Relaxed surfaces of NiInAu7 (P312)

Miller indices refer to the conventional cell with roughly a = 5.0 Å, c = 7.2 Å. A slab's termination, or an adsorbate's site, needn't be the most stable one. Unless it was free, the lattice is the bulk crystal's, which may come from another functional.

A (0001) slab (14 Au, 2 In and 2 Ni atoms), relaxed in r2SCAN:
18
Lattice="5.0422 0 0 -2.5211 4.3666 0 0 0 25.9085" pbc="T T F"
Au 0.808 1.423 7.128
Au -1.693 2.956 7.128
Au 0.885 4.355 7.128
In 0 2.911 9.417
Ni 0 0 9.489
Au 2.521 1.456 9.465
Au -0.814 1.435 11.748
Au 1.685 2.944 11.748
Au -0.871 4.354 11.748
Au 0.814 1.435 14.161
Au -1.685 2.944 14.161
Au 0.871 4.354 14.161
Ni 0 0 16.42
Au 2.521 1.456 16.443
In 0 2.911 16.492
Au -0.808 1.423 18.78
Au 1.693 2.956 18.78
Au -0.885 4.355 18.78

A (0001) slab with H added as an adsorbate (42 Au, 1 H, 6 In and 6 Ni atoms), relaxed in r2SCAN with the first 27 atoms held:
55
Lattice="0 8.7333 0 -7.5632 4.3666 0 0 0 25.9085" pbc="T T F"
Au -1.693 2.956 5.878
Au -4.157 4.355 5.878
Au -6.755 5.789 5.878
Au -1.713 5.789 5.878
Au -4.214 7.322 5.878
Au -6.678 8.722 5.878
Au -1.636 8.722 5.878
Au -4.234 10.156 5.878
Au -6.735 11.689 5.878
Ni 0 0 8.239
Au -2.521 1.456 8.215
In -5.042 2.911 8.167
In 0 2.911 8.167
Ni -2.521 4.367 8.239
Au -5.042 5.822 8.215
Au 0 5.822 8.215
In -2.521 7.278 8.167
Ni -5.042 8.733 8.239
Au -0.814 1.435 10.498
Au -3.357 2.944 10.498
Au -5.913 4.354 10.498
Au -0.871 4.354 10.498
Au -3.335 5.802 10.498
Au -5.878 7.311 10.498
Au -0.836 7.311 10.498
Au -3.392 8.72 10.498
Au -5.856 10.169 10.498
Au -1.689 2.937 12.894
Au -4.17 4.362 12.886
Au -6.741 5.802 12.894
Au -1.7 5.796 12.924
Au -4.215 7.308 12.924
Au -6.696 8.727 12.894
Au -1.648 8.73 12.924
Au -4.222 10.164 12.886
Au -6.735 11.674 12.886
Au -2.555 1.487 15.204
In -5.042 2.911 15.207
In 0 2.911 15.198
Ni -2.535 4.342 15.172
Ni -7.535 4.367 15.172
Au -5.052 5.777 15.204
In -2.521 7.278 15.206
Ni -5.057 8.758 15.172
Au -7.519 10.203 15.204
Au -0.806 1.437 17.491
Au -0.874 4.346 17.491
Au -3.296 5.811 17.496
Au -5.883 7.317 17.491
Au -0.864 7.34 17.496
Au -3.404 8.682 17.496
Au -3.323 2.977 17.57
Au -5.959 4.367 17.57
Au -5.844 10.123 17.57
H -5.042 2.911 18.408

A (0001) slab with H added as an adsorbate (42 Au, 1 H, 6 In and 6 Ni atoms), relaxed in r2SCAN with the first 27 atoms held:
55
Lattice="0 8.7333 0 -7.5632 4.3666 0 0 0 25.9085" pbc="T T F"
Au -1.693 2.956 5.878
Au -4.157 4.355 5.878
Au -6.755 5.789 5.878
Au -1.713 5.789 5.878
Au -4.214 7.322 5.878
Au -6.678 8.722 5.878
Au -1.636 8.722 5.878
Au -4.234 10.156 5.878
Au -6.735 11.689 5.878
Ni 0 0 8.239
Au -2.521 1.456 8.215
In -5.042 2.911 8.167
In 0 2.911 8.167
Ni -2.521 4.367 8.239
Au -5.042 5.822 8.215
Au 0 5.822 8.215
In -2.521 7.278 8.167
Ni -5.042 8.733 8.239
Au -0.814 1.435 10.498
Au -3.357 2.944 10.498
Au -5.913 4.354 10.498
Au -0.871 4.354 10.498
Au -3.335 5.802 10.498
Au -5.878 7.311 10.498
Au -0.836 7.311 10.498
Au -3.392 8.72 10.498
Au -5.856 10.169 10.498
Au -1.684 2.943 12.892
Au -4.169 4.351 12.902
Au -6.737 5.799 12.893
Au -1.693 5.805 12.9
Au -4.203 7.306 12.904
Au -6.689 8.726 12.899
Au -1.647 8.731 12.897
Au -4.221 10.16 12.917
Au -6.744 11.672 12.959
Ni -0.004 0.071 15.217
Au -2.463 1.468 15.21
Ni -2.483 4.378 15.154
Au -0.011 5.747 15.243
Au -5.021 5.804 15.185
In -7.558 7.26 15.235
In -2.499 7.293 15.217
Ni -5.032 8.737 15.175
In -5.036 11.626 15.22
Au -5.732 7.362 17.439
Au -3.342 3.008 17.469
Au -5.868 4.341 17.525
Au -3.252 5.824 17.512
Au -0.783 7.346 17.496
Au -3.313 8.759 17.54
Au -5.777 10.184 17.542
Au -0.719 1.424 17.646
Au -0.809 4.386 17.646
H -0.636 2.914 18.639

A (0001) slab with O added as an adsorbate (42 Au, 6 In, 6 Ni and 1 O atoms), relaxed in r2SCAN with the first 27 atoms held:
55
Lattice="0 8.7333 0 -7.5632 4.3666 0 0 0 25.9085" pbc="T T F"
Au -1.693 2.956 5.878
Au -4.157 4.355 5.878
Au -6.755 5.789 5.878
Au -1.713 5.789 5.878
Au -4.214 7.322 5.878
Au -6.678 8.722 5.878
Au -1.636 8.722 5.878
Au -4.234 10.156 5.878
Au -6.735 11.689 5.878
Ni 0 0 8.239
Au -2.521 1.456 8.215
In -5.042 2.911 8.167
In 0 2.911 8.167
Ni -2.521 4.367 8.239
Au -5.042 5.822 8.215
Au 0 5.822 8.215
In -2.521 7.278 8.167
Ni -5.042 8.733 8.239
Au -0.814 1.435 10.498
Au -3.357 2.944 10.498
Au -5.913 4.354 10.498
Au -0.871 4.354 10.498
Au -3.335 5.802 10.498
Au -5.878 7.311 10.498
Au -0.836 7.311 10.498
Au -3.392 8.72 10.498
Au -5.856 10.169 10.498
Au -1.68 2.935 12.893
Au -4.19 4.358 12.9
Au -1.703 5.793 12.891
Au -4.214 7.308 12.913
Au -6.69 8.721 12.922
Au -1.66 8.711 12.895
Au -4.228 10.159 12.911
Au -6.74 11.67 12.914
Au -6.761 5.797 12.997
Ni -2.517 4.374 15.118
Au -2.464 1.458 15.167
Au -5.015 5.849 15.227
Ni -0.057 8.644 15.233
Ni -5.068 8.723 15.194
In -5.06 11.636 15.216
In -0.021 2.978 15.317
Au -0.067 5.786 15.255
In -2.497 7.233 15.261
Au -3.316 2.959 17.433
Au -3.441 8.782 17.417
Au -0.738 1.45 17.54
Au -5.899 4.335 17.495
Au -5.861 10.167 17.485
Au -3.502 5.774 17.577
Au -5.861 7.333 17.584
Au -0.782 7.463 17.589
Au -0.779 4.158 17.885
O -1.7 5.887 18.689

A (0001) slab with O added as an adsorbate (42 Au, 6 In, 6 Ni and 1 O atoms), relaxed in r2SCAN with the first 27 atoms held:
55
Lattice="0 8.7333 0 -7.5632 4.3666 0 0 0 25.9085" pbc="T T F"
Au -1.693 2.956 5.878
Au -4.157 4.355 5.878
Au -6.755 5.789 5.878
Au -1.713 5.789 5.878
Au -4.214 7.322 5.878
Au -6.678 8.722 5.878
Au -1.636 8.722 5.878
Au -4.234 10.156 5.878
Au -6.735 11.689 5.878
Ni 0 0 8.239
Au -2.521 1.456 8.215
In -5.042 2.911 8.167
In 0 2.911 8.167
Ni -2.521 4.367 8.239
Au -5.042 5.822 8.215
Au 0 5.822 8.215
In -2.521 7.278 8.167
Ni -5.042 8.733 8.239
Au -0.814 1.435 10.498
Au -3.357 2.944 10.498
Au -5.913 4.354 10.498
Au -0.871 4.354 10.498
Au -3.335 5.802 10.498
Au -5.878 7.311 10.498
Au -0.836 7.311 10.498
Au -3.392 8.72 10.498
Au -5.856 10.169 10.498
Au -1.698 2.931 12.894
Au -4.169 4.347 12.904
Au -6.732 5.797 12.894
Au -1.705 5.793 12.935
Au -4.215 7.313 12.935
Au -6.697 8.738 12.894
Au -1.644 8.727 12.935
Au -4.235 10.171 12.904
Au -6.722 11.682 12.904
Au -2.602 1.504 15.209
In 0 2.911 15.17
Ni -2.57 4.293 15.203
Ni -7.475 4.361 15.203
Au -5.043 5.728 15.209
In -2.521 7.278 15.23
Ni -5.082 8.813 15.203
Au -7.481 10.235 15.209
In -5.042 2.911 15.381
Au -0.834 1.44 17.429
Au -0.857 4.369 17.429
Au -5.872 7.291 17.429
Au -3.297 5.799 17.486
Au -0.853 7.345 17.486
Au -3.413 8.689 17.486
Au -3.158 2.96 17.751
Au -6.027 4.518 17.751
Au -5.941 9.988 17.751
O -5.042 2.911 18.746

A (0001) slab (42 Au, 6 In and 6 Ni atoms), relaxed in r2SCAN with the first 27 atoms held:
54
Lattice="0 8.7333 0 -7.5632 4.3666 0 0 0 25.9085" pbc="T T F"
Au -1.693 2.956 5.878
Au -4.157 4.355 5.878
Au -6.755 5.789 5.878
Au -1.713 5.789 5.878
Au -4.214 7.322 5.878
Au -6.678 8.722 5.878
Au -1.636 8.722 5.878
Au -4.234 10.156 5.878
Au -6.735 11.689 5.878
Ni 0 0 8.239
Au -2.521 1.456 8.215
In -5.042 2.911 8.167
In 0 2.911 8.167
Ni -2.521 4.367 8.239
Au -5.042 5.822 8.215
Au 0 5.822 8.215
In -2.521 7.278 8.167
Ni -5.042 8.733 8.239
Au -0.814 1.435 10.498
Au -3.357 2.944 10.498
Au -5.913 4.354 10.498
Au -0.871 4.354 10.498
Au -3.335 5.802 10.498
Au -5.878 7.311 10.498
Au -0.836 7.311 10.498
Au -3.392 8.72 10.498
Au -5.856 10.169 10.498
Au -1.686 2.934 12.906
Au -4.173 4.348 12.907
Au -6.746 5.794 12.907
Au -1.705 5.795 12.907
Au -4.207 7.3 12.907
Au -6.694 8.715 12.907
Au -1.652 8.715 12.907
Au -4.226 10.161 12.907
Au -6.729 11.667 12.907
In 0.001 2.897 15.239
Ni -2.518 4.352 15.18
Au -5.039 5.81 15.208
In -2.518 7.265 15.24
Ni -5.043 8.719 15.18
Ni 0 8.723 15.179
Au -7.562 10.176 15.207
Au -2.523 10.176 15.206
In -5.043 11.632 15.24
Au -0.793 1.411 17.53
Au -3.363 2.947 17.534
Au -5.93 4.322 17.532
Au -0.888 4.321 17.531
Au -3.313 5.778 17.532
Au -5.885 7.317 17.532
Au -0.841 7.313 17.536
Au -3.409 8.688 17.532
Au -5.835 10.146 17.532

A (2-1-11) slab (28 Au, 4 In and 4 Ni atoms), relaxed in r2SCAN:
36
Lattice="8.6196 0 0 4.1954 7.5297 0 0 0 21.5501" pbc="T T F"
In 7.136 0.875 7.033
Au 2.863 3.329 7.139
Au 1.432 0.835 7.164
Au 4.314 0.923 7.154
Au 8.473 3.337 7.19
Au 4.213 5.822 7.203
Au 7.056 5.814 7.204
Au 10.01 5.894 7.279
Ni 5.636 3.365 7.481
Au 5.698 1.611 9.605
Au 8.511 1.562 9.575
Au 2.821 1.65 9.635
In 4.181 4.143 9.577
Au 7.079 4.15 9.579
Au 9.966 4.181 9.568
Au 5.537 6.655 9.604
Au 8.537 6.658 9.593
Ni 11.344 6.65 9.681
Au 2.832 0.001 11.946
Ni 4.205 2.456 11.869
Au 11.355 4.935 11.945
Au 12.721 7.468 11.915
Au 1.409 2.454 11.976
Au 7.033 2.458 11.982
Au 5.565 4.911 11.957
Au 8.465 4.964 11.971
In 9.881 7.493 11.973
Ni 9.854 5.843 14.069
Au 4.204 0.752 14.347
Au 5.514 3.253 14.271
Au 7.023 5.794 14.346
Au 7.039 0.718 14.411
Au 1.294 0.755 14.386
Au 8.496 3.351 14.361
Au 4.01 5.809 14.396
In 2.679 3.32 14.518

A (2-1-11) slab with H added as an adsorbate (28 Au, 1 H, 4 In and 4 Ni atoms), relaxed in r2SCAN with the first 18 atoms held:
37
Lattice="8.6196 0 0 4.1954 7.5297 0 0 0 21.5501" pbc="T T F"
In 7.136 0.875 5.783
Au 1.432 0.835 5.914
Au 4.314 0.923 5.904
Au 2.863 3.329 5.889
Au 8.473 3.337 5.94
Au 4.213 5.822 5.953
Au 7.056 5.814 5.954
Au 10.01 5.894 6.029
Ni 5.636 3.365 6.231
Au 8.511 1.562 8.325
In 4.181 4.143 8.327
Au 7.079 4.15 8.329
Au 9.966 4.181 8.318
Au 8.537 6.658 8.343
Au 5.698 1.611 8.355
Au 2.821 1.65 8.385
Ni 11.344 6.65 8.431
Au 5.537 6.655 8.354
Ni 4.193 2.463 10.624
Au 1.409 2.459 10.741
Au 5.56 4.91 10.723
Au 11.363 4.926 10.725
Au 7.021 7.525 10.705
In 9.882 7.485 10.737
Au 12.707 7.461 10.69
Au 7.008 2.45 10.77
Au 8.47 4.971 10.763
Ni 9.868 5.846 12.884
Au 1.288 0.769 13.129
Au 4.185 0.78 13.09
Au 5.513 3.294 13.092
Au 8.484 3.359 13.141
Au 7 5.807 13.137
Au 4.08 5.77 13.249
Au 7.019 0.831 13.254
In 2.67 3.306 13.33
H 11.022 6.575 13.829

A (2-1-11) slab with H added as an adsorbate (28 Au, 1 H, 4 In and 4 Ni atoms), relaxed in r2SCAN with the first 18 atoms held:
37
Lattice="8.6196 0 0 4.1954 7.5297 0 0 0 21.5501" pbc="T T F"
In 7.136 0.875 5.783
Au 1.432 0.835 5.914
Au 4.314 0.923 5.904
Au 2.863 3.329 5.889
Au 8.473 3.337 5.94
Au 4.213 5.822 5.953
Au 7.056 5.814 5.954
Au 10.01 5.894 6.029
Ni 5.636 3.365 6.231
Au 8.511 1.562 8.325
In 4.181 4.143 8.327
Au 7.079 4.15 8.329
Au 9.966 4.181 8.318
Au 8.537 6.658 8.343
Au 5.698 1.611 8.355
Au 2.821 1.65 8.385
Ni 11.344 6.65 8.431
Au 5.537 6.655 8.354
Ni 4.191 2.458 10.64
Au 1.398 2.468 10.726
Au 5.568 4.91 10.7
Au 11.355 4.932 10.726
Au 7.012 7.527 10.705
In 9.872 7.487 10.726
Au 12.698 7.478 10.69
Au 6.994 2.445 10.801
Au 8.475 4.97 10.766
Ni 9.868 5.91 12.893
Au 4.144 0.911 13.048
Au 1.279 0.826 13.128
Au 5.532 3.365 13.105
Au 8.473 3.363 13.144
Au 4.108 5.845 13.147
Au 7.047 5.86 13.126
Au 7.015 0.776 13.275
In 2.667 3.407 13.337
H 10.303 6.921 14.032

A (2-1-11) slab with H added as an adsorbate (28 Au, 1 H, 4 In and 4 Ni atoms), relaxed in r2SCAN with the first 18 atoms held:
37
Lattice="8.6196 0 0 4.1954 7.5297 0 0 0 21.5501" pbc="T T F"
In 7.136 0.875 5.783
Au 1.432 0.835 5.914
Au 4.314 0.923 5.904
Au 2.863 3.329 5.889
Au 8.473 3.337 5.94
Au 4.213 5.822 5.953
Au 7.056 5.814 5.954
Au 10.01 5.894 6.029
Ni 5.636 3.365 6.231
Au 8.511 1.562 8.325
In 4.181 4.143 8.327
Au 7.079 4.15 8.329
Au 9.966 4.181 8.318
Au 8.537 6.658 8.343
Au 5.698 1.611 8.355
Au 2.821 1.65 8.385
Ni 11.344 6.65 8.431
Au 5.537 6.655 8.354
Ni 4.198 2.458 10.621
Au 5.566 4.911 10.744
Au 11.346 4.927 10.741
Au 8.452 4.956 10.734
Au 7.02 7.523 10.723
Au 12.711 7.458 10.685
Au 1.412 2.467 10.76
Au 7.035 2.456 10.777
In 9.866 7.485 10.757
Ni 9.82 5.748 12.895
Au 4.188 0.774 13.129
Au 5.51 3.249 13.064
Au 7.021 0.688 13.21
Au 1.27 0.759 13.163
Au 8.505 3.288 13.212
Au 4.025 5.8 13.198
Au 6.956 5.833 13.203
In 2.706 3.304 13.352
H 8.6 5.142 13.82

A (2-1-11) slab with O added as an adsorbate (28 Au, 4 In, 4 Ni and 1 O atoms), relaxed in r2SCAN with the first 18 atoms held:
37
Lattice="8.6196 0 0 4.1954 7.5297 0 0 0 21.5501" pbc="T T F"
In 7.136 0.875 5.783
Au 1.432 0.835 5.914
Au 4.314 0.923 5.904
Au 2.863 3.329 5.889
Au 8.473 3.337 5.94
Au 4.213 5.822 5.953
Au 7.056 5.814 5.954
Au 10.01 5.894 6.029
Ni 5.636 3.365 6.231
Au 8.511 1.562 8.325
In 4.181 4.143 8.327
Au 7.079 4.15 8.329
Au 9.966 4.181 8.318
Au 8.537 6.658 8.343
Au 5.698 1.611 8.355
Au 2.821 1.65 8.385
Ni 11.344 6.65 8.431
Au 5.537 6.655 8.354
Ni 4.143 2.505 10.595
Au 6.999 2.449 10.73
Au 5.569 4.903 10.69
Au 7.026 7.525 10.681
In 9.858 7.489 10.736
Au 12.702 7.461 10.651
Au 1.385 2.464 10.768
Au 8.477 4.948 10.78
Au 11.339 4.919 10.77
Ni 9.825 5.951 12.943
Au 4.218 0.714 13.133
Au 1.32 0.767 13.113
Au 5.507 3.266 13.063
Au 4.131 5.831 13.078
Au 6.983 5.807 13.08
Au 7.045 0.685 13.154
Au 8.277 3.209 13.154
In 2.818 3.167 13.279
O 9.952 4.435 13.956

A (2-1-11) slab with O added as an adsorbate (28 Au, 4 In, 4 Ni and 1 O atoms), relaxed in r2SCAN with the first 18 atoms held:
37
Lattice="8.6196 0 0 4.1954 7.5297 0 0 0 21.5501" pbc="T T F"
In 7.136 0.875 5.783
Au 1.432 0.835 5.914
Au 4.314 0.923 5.904
Au 2.863 3.329 5.889
Au 8.473 3.337 5.94
Au 4.213 5.822 5.953
Au 7.056 5.814 5.954
Au 10.01 5.894 6.029
Ni 5.636 3.365 6.231
Au 8.511 1.562 8.325
In 4.181 4.143 8.327
Au 7.079 4.15 8.329
Au 9.966 4.181 8.318
Au 8.537 6.658 8.343
Au 5.698 1.611 8.355
Au 2.821 1.65 8.385
Ni 11.344 6.65 8.431
Au 5.537 6.655 8.354
Ni 4.184 2.509 10.622
Au 2.855 0.004 10.682
Au 7.016 2.45 10.694
Au 5.573 4.924 10.722
Au 8.506 4.962 10.741
In 9.893 7.476 10.733
Au 12.737 7.458 10.687
Au 1.442 2.484 10.755
Au 2.766 4.943 10.79
Au 5.501 3.23 13.01
Au 8.417 3.262 13.045
Ni 9.816 5.907 12.965
Au 4.264 0.702 13.122
Au 7.085 0.722 13.144
Au 1.345 0.78 13.135
Au 7.076 5.774 13.089
Au 4.297 5.876 13.27
In 2.743 3.105 13.401
O 10.981 5.026 14.049

A (2-1-11) slab (28 Au, 4 In and 4 Ni atoms), relaxed in r2SCAN with the first 18 atoms held:
36
Lattice="8.6196 0 0 4.1954 7.5297 0 0 0 21.5501" pbc="T T F"
In 7.136 0.875 5.783
Au 1.432 0.835 5.914
Au 4.314 0.923 5.904
Au 2.863 3.329 5.889
Au 8.473 3.337 5.94
Au 4.213 5.822 5.953
Au 7.056 5.814 5.954
Au 10.01 5.894 6.029
Ni 5.636 3.365 6.231
Au 8.511 1.562 8.325
In 4.181 4.143 8.327
Au 7.079 4.15 8.329
Au 9.966 4.181 8.318
Au 8.537 6.658 8.343
Au 5.698 1.611 8.355
Au 2.821 1.65 8.385
Ni 11.344 6.65 8.431
Au 5.537 6.655 8.354
Ni 4.209 2.461 10.633
Au 2.835 0.002 10.716
Au 2.744 4.922 10.73
Au 5.568 4.907 10.726
Au 8.466 4.963 10.731
In 9.886 7.496 10.73
Au 12.729 7.466 10.692
Au 1.427 2.457 10.765
Au 7.037 2.458 10.767
Ni 9.848 5.86 12.817
Au 1.304 0.764 13.15
Au 4.207 0.754 13.117
Au 5.509 3.264 13.052
Au 8.509 3.377 13.131
Au 7.022 5.795 13.127
Au 7.043 0.719 13.177
Au 4.023 5.808 13.177
In 2.684 3.333 13.378
